Relaxed structures from a DFT study of the reaction Si-O + HBr → Si-Br + H-O of one molecule with one Si-O bond in organosilicate glass (SiCOH) with two methyl groups to three Si (modelled as Si27C18O45H54)

They can include metastable forms, forms that only their symmetry keeps from distorting, and reference structures, such as a clean host or a free molecule. Many lattices were held, and may come from another functional. Learned potentials proposed many of the starting structures, and made any amorphous part.

A cell of the film with the gas or its products, at a minimum along the reaction's path (1 Br, 18 C, 55 H, 45 O and 27 Si atoms), relaxed in r2SCAN+rVV10:
146
Lattice="12.1381 -0.1756 0.0355 -0.1779 12.2876 0.3125 0.0369 0.3095 12.2571" pbc="T T T"
H 10.697 5.096 0.362
H 9.144 3.156 0.531
C 4.28 10.638 0.546
H 3.822 9.642 0.583
C 9.671 2.218 0.722
H 8.926 1.423 0.831
O 1.76 11.854 0.819
H 5.294 10.567 0.949
O 7.039 4.528 1.033
Si 10.512 9.289 0.956
O 3.995 1.077 1.081
O 4.821 7 1.129
H 8.452 10.594 1.238
Si 5.412 1.816 1.257
C 11.233 5.159 1.313
H 8.129 8.851 1.277
O 11.556 10.509 1.268
H 11.906 4.3 1.366
Si 0.004 6.916 1.436
Si 3.235 11.841 1.466
C 8.831 9.631 1.593
O 6.522 0.713 1.718
H 10.183 2.319 1.684
O 11.068 7.944 1.663
H 10.493 5.074 2.117
O 5.38 2.996 2.374
Si 6.481 4.208 2.551
O 0.967 6.829 2.737
Si 4.959 6.868 2.724
H 8.821 9.656 2.686
O 5.695 5.499 3.128
O 3.129 11.5 3.052
O 8.597 0.081 3.183
H 8.433 2.911 3.297
O 5.867 8.107 3.252
O 6.383 10.695 3.284
O 3.513 6.902 3.434
O 2.083 9.128 3.391
Si 6.81 12.259 3.39
H 11.501 12.193 3.452
C 7.85 3.754 3.679
Si 2.05 7.53 3.692
H 8.523 4.606 3.825
H 11.031 10.534 3.806
H 1.289 1.101 3.944
H 0.975 2.84 4.123
Si 5.831 9.443 4.143
Si 2.894 10.323 4.124
C 11.077 11.544 4.223
O 6.294 0.63 4.382
H 2.605 2.197 4.364
H 10.876 5.994 4.362
C 1.54 1.99 4.524
O 4.325 9.742 4.635
H 7.459 3.472 4.661
H 10.801 7.726 4.707
Si 9.426 12.107 4.764
H 11.765 11.511 5.074
C 10.907 6.736 5.165
O 1.63 7.3 5.228
O 9.652 1.214 5.284
O 2.117 10.859 5.428
O 6.765 9.226 5.461
O 8.762 10.931 5.678
H 10.04 6.569 5.815
O 4.247 0.096 5.945
Si 5.822 0.44 5.936
H 10.164 4.166 6.025
Si 0.337 6.804 6.088
H 6.811 7.475 6.065
Si 1.228 1.802 6.332
H 5.643 2.83 6.428
O 0.633 5.268 6.54
Si 7.522 10.286 6.491
Si 10.195 1.816 6.7
Br 6.881 6.152 6.651
O 11.796 1.615 6.769
Si 2.735 11.596 6.761
O 1.838 0.416 6.931
C 6.12 1.968 6.908
C 9.77 3.592 6.867
H 8.692 3.765 6.92
H 3.78 5.487 6.89
O 6.456 11.453 6.88
H 7.188 2.169 7.025
O 1.965 3.038 7.09
O 0.246 7.766 7.391
Si 1.635 4.539 7.604
H 8.791 8.557 7.591
H 3.776 9.61 7.73
H 10.226 3.99 7.781
C 3.207 5.471 7.823
O 9.474 0.945 7.871
H 5.685 1.861 7.908
C 8.115 9.346 7.937
H 3.018 6.509 8.119
C 3.101 10.393 8.094
H 7.3 8.874 8.491
H 2.184 9.916 8.452
H 3.84 5.014 8.594
H 8.678 9.988 8.617
H 9.705 6.885 8.829
H 3.577 10.887 8.948
O 0.783 4.424 8.989
Si 12.02 7.74 8.994
O 11.749 9.331 9.245
Si 9.457 0.423 9.401
H 6.989 4.21 9.523
H 10.814 5.659 9.47
C 10.563 6.725 9.491
H 7.003 11.786 9.548
O 1.204 7.483 9.8
H 6.008 7.642 9.808
O 10.137 11.329 9.777
H 7.183 1.068 10.06
H 2.031 1.771 10.052
H 3.301 2.998 10.204
O 10.163 1.538 10.341
H 8.013 5.395 10.335
C 7.547 12.41 10.265
C 7.548 4.41 10.445
Si 11.219 10.314 10.399
H 8.344 3.663 10.522
Si 1.085 3.983 10.525
H 10.251 6.989 10.508
C 2.347 2.654 10.619
C 6.05 7.926 10.866
H 5.841 8.998 10.942
O 0.301 11.341 11.034
O 11.801 3.376 11.217
Si 1.772 6.91 11.193
H 7.073 7.756 11.22
H 7.528 11.908 11.239
O 1.588 5.311 11.321
O 3.338 7.276 11.26
O 5.112 5.336 11.608
O 10.519 9.43 11.58
Si 10.914 2.099 11.666
H 2.53 2.356 11.655
H 4.382 11.241 11.749
Si 4.82 6.934 11.806
Si 6.394 4.356 11.871
O 5.877 2.813 12.102
O 11.925 0.969 12.245
O 0.968 7.61 12.41
Si 0.308 11.988 12.533

A cell of the film with the gas or its products, at a minimum along the reaction's path (1 Br, 18 C, 55 H, 45 O and 27 Si atoms), relaxed in r2SCAN+rVV10:
146
Lattice="12.1381 -0.1756 0.0355 -0.1779 12.2876 0.3125 0.0369 0.3095 12.2571" pbc="T T T"
H 9.041 3.101 0.221
Si 4.682 6.46 0.278
H 5.878 8.599 0.302
H 3.837 9.904 0.268
O 0.675 7.382 0.385
C 4.274 10.902 0.394
H 8.79 1.37 0.522
C 9.541 2.163 0.465
H 10.712 4.933 0.491
Si 10.29 9.553 0.474
H 7.869 9.723 0.485
H 5.295 10.797 0.771
O 7.249 4.383 0.878
H 8.591 11.3 0.874
O 1.725 11.955 0.945
O 10.375 8.01 0.955
C 8.682 10.221 1.023
O 11.578 10.406 1.034
O 3.998 1.14 1.38
Si 5.461 1.814 1.377
H 9.982 2.28 1.459
C 10.928 5.302 1.498
Si 11.564 7.018 1.454
Si 3.231 11.902 1.532
O 6.594 0.694 1.741
O 4.595 6.343 1.929
H 11.653 4.621 1.954
H 9.998 5.276 2.072
H 8.545 10.014 2.085
O 5.631 3.055 2.432
Si 6.978 4.017 2.458
H 2.897 6.223 2.546
O 1.964 6.283 2.8
O 12.004 7.551 2.935
H 8.624 2.253 3.009
O 3.196 11.32 3.039
O 6.71 5.436 3.21
Si 5.542 6.531 3.236
O 6.39 10.628 3.202
O 6.147 8.023 3.264
O 2.193 8.939 3.318
C 8.317 3.219 3.401
H 11.598 11.825 3.374
Si 6.893 12.163 3.368
H 9.202 3.852 3.487
Si 1.346 7.577 3.548
O 8.506 12.17 3.495
H 10.997 10.209 3.743
H 1.095 1.421 3.95
Si 5.958 9.38 4.136
Si 2.978 10.119 4.088
C 11.135 11.214 4.154
H 2.702 2.049 4.331
H 1.316 3.147 4.313
O 6.433 0.551 4.375
H 7.929 3.05 4.411
C 1.638 2.133 4.579
O 4.42 9.55 4.569
Si 9.561 11.942 4.737
H 11.84 11.135 4.99
O 9.964 1.119 5.089
Br 4.384 6.157 5.059
H 10.449 6.384 5.082
O 1.238 7.381 5.138
O 2.223 10.668 5.408
O 6.878 9.291 5.452
H 10.528 4.141 5.565
O 8.877 10.951 5.835
Si 5.884 0.404 5.906
C 10.739 6.82 6.042
H 10.568 7.902 5.966
O 4.14 12.315 6.117
H 5.648 2.807 6.29
H 8.933 3.902 6.301
Si 1.353 1.808 6.37
C 9.997 3.671 6.395
Si 0.395 6.774 6.372
Si 10.353 1.878 6.473
Si 7.581 10.286 6.546
O 0.899 5.24 6.627
Si 2.829 11.521 6.679
O 1.922 0.349 6.817
O 11.917 1.639 6.794
C 6.112 1.974 6.83
H 10.079 6.418 6.813
O 6.514 11.461 6.933
H 7.171 2.194 6.993
O 2.082 2.961 7.27
H 10.368 4.124 7.321
H 4.218 4.945 7.562
O 9.463 1.228 7.672
O 0.801 7.639 7.683
H 8.53 8.361 7.655
H 3.936 9.611 7.712
H 5.629 1.904 7.812
Si 1.791 4.48 7.771
C 8.047 9.28 8.005
H 3.321 6.399 8.057
C 3.293 10.422 8.072
C 3.393 5.313 8.177
H 2.414 9.983 8.547
H 7.158 8.996 8.577
H 8.739 9.797 8.674
H 3.845 10.983 8.835
Si 9.727 0.508 9.095
O 0.871 4.464 9.121
H 10.044 7.306 9.107
O 0.051 9.654 9.125
O 10.648 11.611 9.148
H 3.654 5.124 9.225
Si 0.297 8.041 9.162
H 7.284 11.852 9.26
H 6.5 4.197 9.437
H 11.014 5.889 9.568
C 10.9 6.97 9.701
O 10.392 1.574 10.123
H 7.617 5.386 10.127
Si 11.498 10.602 10.074
C 7.936 12.193 10.069
H 8.002 3.657 10.206
O 1.536 7.722 10.169
H 7.597 0.721 10.279
H 2.123 1.885 10.323
C 7.189 4.388 10.268
H 3.369 3.127 10.514
Si 1.106 4.083 10.689
H 10.654 7.17 10.749
H 8.063 11.37 10.776
C 2.395 2.788 10.882
O 0.49 11.554 10.93
H 6.064 8.109 10.986
O 10.441 9.905 11.1
O 11.81 3.429 11.312
O 1.509 5.426 11.512
Si 10.928 2.095 11.561
Si 1.745 7.016 11.607
H 4.356 11.68 11.661
H 2.52 2.521 11.935
Si 6.31 4.28 11.873
O 5.019 5.29 11.914
O 3.272 7.292 12.064
C 6.055 7.942 12.069
O 5.805 2.745 12.157
O 11.87 0.966 12.252
H 7.036 7.552 12.364
Si 0.348 12.033 12.488

A cell of the film after the reaction (1 Br, 18 C, 55 H, 45 O and 27 Si atoms), relaxed in r2SCAN+rVV10:
146
Lattice="12.1381 -0.1756 0.0355 -0.1779 12.2876 0.3125 0.0369 0.3095 12.2571" pbc="T T T"
H 9.072 3.113 0.242
Si 4.695 6.473 0.247
O 0.69 7.38 0.369
C 4.305 10.913 0.41
H 8.8 1.381 0.516
C 9.561 2.166 0.473
H 10.73 4.933 0.476
Si 10.305 9.556 0.477
H 7.884 9.727 0.542
H 5.314 10.791 0.813
O 7.264 4.387 0.858
O 10.39 8.008 0.94
H 8.617 11.307 0.901
O 1.746 11.959 0.923
O 11.605 10.397 1.029
C 8.71 10.228 1.056
O 4.002 1.156 1.379
Si 5.463 1.834 1.372
Si 11.579 7.018 1.439
H 10.001 2.261 1.47
C 10.944 5.302 1.483
Si 3.245 11.914 1.53
O 6.597 0.719 1.747
H 11.668 4.62 1.939
O 4.606 6.372 1.9
H 10.013 5.275 2.057
H 8.597 10.032 2.124
O 5.633 3.084 2.417
Si 6.986 4.038 2.44
H 2.913 6.242 2.52
O 1.983 6.293 2.788
O 12.019 7.554 2.919
H 8.626 2.276 3.011
O 3.196 11.336 3.039
O 6.724 5.467 3.176
Si 5.551 6.557 3.209
O 6.151 8.051 3.246
O 6.39 10.654 3.205
O 2.201 8.949 3.311
C 8.316 3.243 3.397
H 11.583 11.841 3.365
Si 6.89 12.188 3.376
H 9.201 3.877 3.486
Si 1.359 7.583 3.536
O 8.502 12.196 3.506
H 10.986 10.227 3.748
H 1.046 1.45 3.936
Si 5.96 9.4 4.131
Si 2.98 10.131 4.084
C 11.128 11.234 4.153
H 2.667 2.047 4.305
H 1.301 3.17 4.303
O 6.424 0.574 4.382
H 7.921 3.08 4.405
C 1.607 2.15 4.563
O 4.423 9.566 4.567
Si 9.558 11.964 4.745
Br 4.399 6.172 5.033
H 10.45 6.384 5.047
H 11.842 11.159 4.982
O 9.963 1.139 5.099
O 1.245 7.382 5.125
O 6.882 9.303 5.445
O 2.221 10.675 5.403
H 10.488 4.169 5.585
O 8.873 10.972 5.842
Si 5.874 0.417 5.912
H 10.57 7.913 5.912
C 10.735 6.831 6.004
O 4.128 12.333 6.122
H 5.649 2.818 6.307
H 8.895 3.906 6.32
Si 1.337 1.827 6.358
C 9.963 3.689 6.413
Si 0.387 6.781 6.351
Si 10.34 1.9 6.485
Si 7.577 10.299 6.545
O 0.883 5.246 6.615
Si 2.815 11.537 6.673
O 1.898 0.362 6.796
O 11.908 1.678 6.805
C 6.106 1.98 6.846
H 10.067 6.444 6.776
O 6.503 11.468 6.931
H 7.166 2.194 7.013
O 2.088 2.974 7.247
H 10.327 4.144 7.341
H 4.207 4.973 7.538
H 8.536 8.377 7.648
O 9.454 1.238 7.68
O 0.781 7.648 7.664
H 3.965 9.671 7.733
H 5.619 1.908 7.825
Si 1.785 4.49 7.754
H 3.302 6.421 8.032
C 8.043 9.288 8.002
C 3.271 10.446 8.075
C 3.382 5.336 8.154
H 2.395 9.959 8.508
H 7.153 8.992 8.566
H 8.726 9.807 8.678
H 3.764 11.022 8.866
Si 9.726 0.517 9.102
O 0.869 4.461 9.107
H 10.034 7.299 9.096
Si 0.283 8.041 9.147
O 0.032 9.653 9.117
O 10.647 11.622 9.147
H 3.648 5.152 9.202
H 7.285 11.849 9.28
H 6.512 4.171 9.422
H 11.008 5.884 9.557
C 10.89 6.965 9.69
O 10.393 1.585 10.126
H 7.614 5.384 10.095
O 1.53 7.722 10.146
Si 11.495 10.608 10.07
C 7.939 12.199 10.084
H 8.022 3.662 10.198
C 7.198 4.382 10.25
H 7.599 0.727 10.292
H 2.138 1.885 10.303
H 3.383 3.131 10.472
Si 1.12 4.082 10.674
H 10.644 7.164 10.739
H 8.075 11.38 10.796
C 2.415 2.791 10.855
H 6.1 8.064 10.933
O 0.498 11.55 10.918
O 10.436 9.922 11.103
O 11.833 3.424 11.312
O 1.526 5.427 11.492
Si 10.942 2.095 11.563
Si 1.755 7.018 11.583
H 4.42 11.698 11.683
H 2.555 2.528 11.908
Si 6.321 4.284 11.856
O 5.032 5.297 11.899
O 3.284 7.301 12.027
C 6.069 7.947 12.022
O 5.811 2.751 12.147
O 11.878 0.957 12.245
H 7.046 7.577 12.353
H 5.912 8.934 12.463
H 3.895 10.232 12.52
Si 0.365 12.029 12.477

A cell of the film after the gas was taken out (18 C, 54 H, 45 O and 27 Si atoms), relaxed in r2SCAN+rVV10:
144
Lattice="12.1381 -0.1756 0.0355 -0.1779 12.2876 0.3125 0.0369 0.3095 12.2571" pbc="T T T"
H 10.807 5.117 0.301
C 4.37 10.651 0.517
H 9.215 3.188 0.572
H 3.919 9.651 0.564
O 1.855 11.857 0.669
C 9.757 2.26 0.767
H 9.024 1.459 0.912
H 5.377 10.595 0.937
Si 10.599 9.324 0.975
O 4.054 1.087 1.052
O 7.046 4.583 1.065
O 4.59 6.843 1.204
Si 5.456 1.845 1.258
H 11.993 4.32 1.333
C 11.322 5.18 1.264
H 8.229 8.885 1.345
O 11.662 10.535 1.253
H 8.551 10.626 1.332
Si 0.099 6.928 1.425
Si 3.291 11.85 1.399
O 11.174 7.967 1.642
O 6.585 0.779 1.749
H 10.296 2.385 1.712
C 8.937 9.658 1.664
H 10.565 5.094 2.052
O 5.373 3.035 2.364
Si 6.484 4.231 2.575
O 1.019 6.801 2.756
Si 4.904 6.841 2.781
H 8.941 9.663 2.758
O 3.105 11.504 2.976
O 5.801 8.143 3.143
O 5.726 5.521 3.199
O 6.367 10.71 3.188
O 8.598 0.046 3.261
H 8.413 2.882 3.291
O 2.124 9.111 3.356
Si 6.816 12.255 3.399
H 11.446 12.036 3.464
O 3.523 6.869 3.614
C 7.848 3.73 3.689
Si 2.055 7.534 3.741
H 8.543 4.563 3.842
H 0.871 1.36 3.881
H 10.965 10.421 3.963
Si 5.831 9.461 4.071
Si 2.901 10.341 4.068
H 2.436 2.099 4.23
H 0.984 3.105 4.196
H 10.85 6.029 4.327
C 11.045 11.459 4.301
O 6.268 0.582 4.395
C 1.37 2.12 4.484
O 4.34 9.799 4.597
H 7.457 3.435 4.667
H 10.742 7.749 4.719
Si 9.415 12.08 4.854
H 11.771 11.473 5.12
C 10.855 6.749 5.151
O 9.675 1.215 5.326
O 1.554 7.389 5.262
O 6.792 9.244 5.349
O 2.1 10.882 5.354
H 9.981 6.554 5.78
O 8.743 10.957 5.822
O 4.192 0.136 5.939
Si 5.784 0.395 5.946
H 10.12 4.197 5.981
Si 0.274 6.82 6.093
Si 1.168 1.875 6.3
H 5.686 2.783 6.459
O 0.613 5.277 6.492
Si 7.454 10.229 6.483
Si 10.162 1.88 6.732
Si 2.667 11.632 6.701
O 1.748 0.45 6.822
O 11.768 1.747 6.844
C 9.69 3.653 6.825
H 8.609 3.815 6.827
H 3.738 5.571 6.764
C 6.131 1.902 6.935
O 6.359 11.372 6.888
O 1.989 3.07 7.047
H 7.203 2.066 7.07
O 0.147 7.732 7.426
Si 1.644 4.573 7.548
H 8.754 8.525 7.584
H 10.108 4.085 7.742
C 3.207 5.533 7.721
H 3.7 9.675 7.733
O 9.451 1.042 7.929
H 5.679 1.799 7.928
C 7.947 9.191 7.907
H 3.008 6.562 8.04
C 2.984 10.438 8.056
H 7.107 8.573 8.236
H 2.06 9.938 8.358
H 3.872 5.074 8.462
H 8.314 9.776 8.754
O 0.819 4.474 8.95
H 3.393 10.943 8.937
H 9.674 6.942 9.017
Si 11.999 7.75 9.038
O 11.731 9.345 9.254
Si 9.435 0.436 9.428
H 7.134 4.23 9.56
H 10.792 5.678 9.569
C 10.566 6.748 9.622
H 6.954 11.88 9.55
O 10.064 11.308 9.726
O 1.221 7.522 9.799
C 7.7 0.163 9.981
H 2.083 1.807 9.985
H 7.185 1.115 10.146
H 6.319 7.79 10.141
H 3.337 3.048 10.161
O 10.188 1.473 10.42
H 8.093 5.452 10.406
Si 11.183 10.352 10.38
Si 1.113 4.008 10.48
C 7.651 4.455 10.501
C 2.385 2.687 10.565
H 8.464 3.731 10.613
H 10.321 7.005 10.658
O 0.247 11.432 10.974
O 11.827 3.381 11.157
Si 1.835 6.927 11.164
O 3.412 7.271 11.154
C 6.166 7.987 11.206
H 7.499 11.897 11.239
O 1.616 5.332 11.289
H 5.938 9.05 11.325
H 2.565 2.377 11.598
O 5.166 5.345 11.575
O 10.533 9.483 11.6
Si 10.968 2.112 11.688
H 7.112 7.784 11.721
H 4.481 11.238 11.716
Si 6.451 4.386 11.888
Si 4.822 6.918 11.865
O 5.947 2.84 12.11
O 12.012 1.024 12.293
O 1.103 7.626 12.428
Si 0.364 12.029 12.489

A cell of the film with the gas or its products, at a minimum along the reaction's path (1 Br, 18 C, 55 H, 45 O and 27 Si atoms), relaxed in r2SCAN+rVV10:
146
Lattice="12.0142 -0.9735 0.2358 -0.9962 12.2226 0.3549 0.2379 0.334 12.0871" pbc="T T T"
H 1.138 8.871 0.329
O 0.554 6.16 0.401
H 3.555 1.654 0.636
H 6.328 2.938 0.606
Si 2.021 5.514 0.6
H 8.049 2.777 0.991
O 4.148 8.745 0.961
H 10 9.659 1.414
Si 11.216 5.442 1.498
H 9.288 11.258 1.673
O 7.923 5.951 1.792
H -0.448 8.716 2.106
O 10.772 4.053 2.225
O 2.326 5.33 2.171
C 9.789 10.424 2.169
H 11.443 1.002 2.366
O 5.771 7.295 2.442
H 9.713 1.301 2.537
Si 4.644 8.452 2.46
H 10.741 10.801 2.553
C 11.433 6.745 2.773
Si 7.274 6.936 2.887
H 1.573 9.709 2.945
O 8.14 8.285 3.042
C 10.677 1.372 3.054
O 5.225 9.822 3.091
H 0.276 7.504 3.184
H 3.41 2.743 3.417
H 7.315 3.613 3.39
H 10.55 6.77 3.42
O 3.422 7.938 3.384
H 0.628 11.129 3.424
Si 11.025 3.112 3.535
Si 8.764 9.708 3.52
H 7.627 1.889 3.67
Si 2.072 4.807 3.688
C 1.448 10.471 3.718
H 2.366 11.069 3.741
O 0.553 4.254 3.797
H 10.644 0.71 3.925
H 5.789 0.253 3.955
H 4.348 4.116 4.026
O 7.535 10.689 3.97
H 1.142 1.979 4.087
C 3.387 3.593 4.106
C 7.368 2.834 4.157
O 7.253 6.12 4.275
Si 6.004 10.351 4.424
H 0.672 0.324 4.504
H 6.372 2.72 4.596
O 10.055 3.588 4.747
O 2.201 6.07 4.716
H 2.317 0.879 4.843
C 1.269 1.187 4.823
O 9.685 9.443 4.834
Si 3.078 7.408 4.878
H 3.288 3.22 5.128
C 5.113 11.801 5.11
Si 8.614 3.273 5.442
O -0.308 8.958 5.444
Si 1.14 9.696 5.364
H 6.716 0.15 5.462
O 6.073 9.138 5.52
H 4.216 11.455 5.639
O 9.319 6.949 5.695
O 4.426 7.108 5.731
O 2.257 8.549 5.662
Si 7.922 6.146 5.75
Si 10.145 8.322 5.902
O 8.167 4.635 6.236
Si 0.649 1.671 6.483
O 8.719 2.088 6.537
Si 5.626 7.914 6.474
O 1.232 10.806 6.534
H 7.967 11.146 6.474
O 11.072 0.97 6.607
O 6.873 6.904 6.723
H 4.736 4.878 6.912
O 1.377 3.009 7.073
H 5.858 3.539 7.176
Si 9.602 0.956 7.306
H 1.24 6.138 7.301
O 9.912 8.909 7.383
O 0.903 0.437 7.524
C 7.857 11.512 7.499
H 4.154 3.362 7.622
C 4.994 4.064 7.596
H 2.89 5.717 7.765
H 6.798 11.493 7.769
O 5.175 8.429 7.938
H 3.938 0.191 7.994
Si 0.818 11.32 8.026
C 1.846 5.669 8.084
H 8.391 10.806 8.142
H 11.125 6.265 8.303
Si 1.248 3.958 8.398
O -0.05 10.173 8.783
O 9.741 1.343 8.878
Si 10.477 8.549 8.878
C 2.37 11.678 8.922
H 1.736 6.269 8.996
H 2.979 10.772 9.026
O 11.705 3.089 9.076
H 9.532 6.295 9.061
C 10.538 6.728 9.105
Si 5.435 4.645 9.295
Br 6.343 1.061 9.352
O 5.428 6.265 9.433
Si 5.564 7.864 9.42
O 2.078 3.212 9.591
O 6.902 4.037 9.646
H 4.959 11.911 9.746
O 7.07 8.316 9.775
Si 10.466 2.409 9.87
O 9.5 9.31 9.928
H 2.183 12.102 9.91
H 10.986 6.43 10.058
O 9.425 3.597 10.234
O 4.425 4.081 10.436
O 4.544 8.565 10.463
H 7.437 11.412 10.632
H 1.475 9.071 10.655
Si 7.995 4.035 10.844
Si 8.128 9.064 10.759
Si 3.024 3.413 10.893
H 11.67 0.698 11.157
H 3.926 1.141 11.181
O 8.08 5.586 11.325
C 11.029 1.553 11.399
C 7.471 10.645 11.412
H 2.228 10.442 11.487
C 2.027 9.369 11.551
C 3.292 1.814 11.764
Si 3.593 8.438 11.771
H 6.465 10.515 11.825
O 2.294 4.429 11.936
H 10.169 1.185 11.968
H 2.339 1.313 11.967
H 7.494 1.915 12.028
H 11.592 2.241 12.04
O 8.489 8.079 12.009
O 3.35 6.854 12.05
H 8.116 11.019 12.212
C 7.539 2.978 12.285
Si 8.776 6.543 12.401
O 10.355 6.225 12.48

A cell of the film with the gas or its products, at a minimum along the reaction's path (1 Br, 18 C, 55 H, 45 O and 27 Si atoms), relaxed in r2SCAN+rVV10:
146
Lattice="12.0142 -0.9735 0.2358 -0.9962 12.2226 0.3549 0.2379 0.334 12.0871" pbc="T T T"
Si 2.018 6.237 0.403
H 3.776 2.084 0.492
H 5.778 2.994 0.522
H 0.716 10.164 0.535
H 2.013 2.226 0.647
H 7.354 2.322 0.945
H 10.153 9.517 1.081
C 1.642 10.111 1.111
Si 11.088 5.207 1.2
O 4.241 8.968 1.209
H 9.223 10.995 1.309
H 1.975 11.133 1.321
O 7.727 5.933 1.549
H 11.283 7.573 1.847
C 9.896 10.294 1.808
O 10.821 3.822 2.014
O 2.281 6.307 1.999
H 0.173 1.935 2.13
H 1.422 9.616 2.064
H 10.805 10.837 2.08
H 3.506 3.357 2.385
C 11.202 6.618 2.373
H 10.435 0.957 2.565
O 5.762 7.353 2.586
Si 7.309 6.915 2.746
Si 4.836 8.676 2.667
H 4.602 4.678 2.824
H 0.036 7.503 2.824
O 8.234 8.234 2.817
C 11.376 1.255 3.04
H 7.864 3.622 2.967
H 10.298 6.65 2.986
C 3.707 4.126 3.136
O 5.686 9.973 3.097
H 8.047 1.877 3.244
Si 2.309 5.311 3.3
Si 9.078 9.554 3.274
Si 11.377 3.07 3.353
O 0.861 4.596 3.44
C 7.78 2.829 3.717
O 3.642 8.446 3.732
H 6.158 0.213 4.012
H 11.47 0.687 3.971
H 6.731 2.767 4.024
O 8.045 10.605 3.993
H 3.931 3.629 4.083
O 7.474 6.028 4.075
H 2.268 10.645 4.088
H 1.701 1.719 4.444
O 10.192 9.118 4.374
Si 6.493 10.399 4.454
O 10.411 3.433 4.609
O 2.53 6.243 4.615
C 6.687 -0.331 4.802
H 0.909 11.566 4.766
C 1.807 10.992 5.017
Si 8.893 3.169 5.145
Si 3.367 7.546 5.063
H 7.376 0.357 5.292
H 1.913 3.243 5.316
O 9.703 6.696 5.337
C 1.926 2.155 5.42
Si 8.238 6.028 5.499
O 0.024 8.829 5.52
O 6.436 9.139 5.485
H 2.51 11.669 5.511
Si 10.45 8.107 5.608
H 2.943 1.861 5.7
O 4.786 7.095 5.703
H 4.95 11.572 5.899
O 8.413 4.5 5.969
O 2.538 8.445 6.114
Si 1.361 9.57 6.104
O 8.833 1.938 6.192
Si 6.044 7.869 6.4
H 5.991 3.698 6.544
O 7.321 6.878 6.516
H 8.397 10.951 6.493
O 11.246 1.115 6.614
H 4.251 3.982 6.724
H 0.95 5.422 6.658
Si 0.757 1.696 6.759
O 9.849 8.746 6.959
Si 9.71 0.959 7.148
C 5.129 3.538 7.201
H 4.967 2.458 7.293
H 2.596 5.222 7.287
C 8.15 11.445 7.435
O -0.206 12.321 7.403
C 1.55 5.366 7.574
O 1.104 10.062 7.635
H 7.078 11.34 7.628
O 5.605 8.336 7.875
O 1.19 2.53 8.094
H 1.497 6.335 8.08
H 11.271 6.354 8.163
H 8.669 10.898 8.226
H 9.596 5.893 8.49
Si 9.866 8.335 8.542
Si 0.197 11.148 8.46
O 9.579 1.422 8.698
Si 0.951 4.042 8.69
O 5.75 5.873 8.727
Si 5.487 4.279 8.845
C 10.393 6.589 8.776
O 8.374 8.602 9.113
H 2.917 0.267 9.243
O 11.377 3.269 9.193
Si 5.29 7.363 9.15
O 10.887 9.402 9.251
O 6.821 3.577 9.448
O 3.707 7.279 9.429
H 10.657 6.375 9.817
H 1.304 0.479 9.923
Si 10.268 2.299 9.877
O 4.293 4.004 9.91
C 1.01 11.959 9.886
O 1.668 4.069 10.141
H 3.296 7.737 10.175
O 6.155 7.941 10.397
H 6.997 11.038 10.437
Si 7.612 8.662 10.547
Br 3.97 10.531 10.547
O 9.161 3.228 10.579
H 1.255 11.26 10.682
H 11.604 0.414 10.807
Si 7.654 3.721 10.83
Si 3.064 4.037 10.947
C 7.518 10.393 11.149
C 10.968 1.216 11.192
O 7.731 5.305 11.209
H 8.54 10.771 11.257
H 2.954 1.648 11.393
O 8.52 7.799 11.598
H 10.137 0.757 11.737
H 6.544 1.791 11.89
H 11.55 1.811 11.904
O 3.148 5.398 11.853
O 2.677 8.022 11.858
C 3.083 2.537 12.021
Si 8.592 6.284 12.144
H 7.01 10.468 12.117
C 6.878 2.783 12.212
O 10.128 5.787 12.224
O 0.687 6.345 12.187
Si 3.201 9.491 12.343
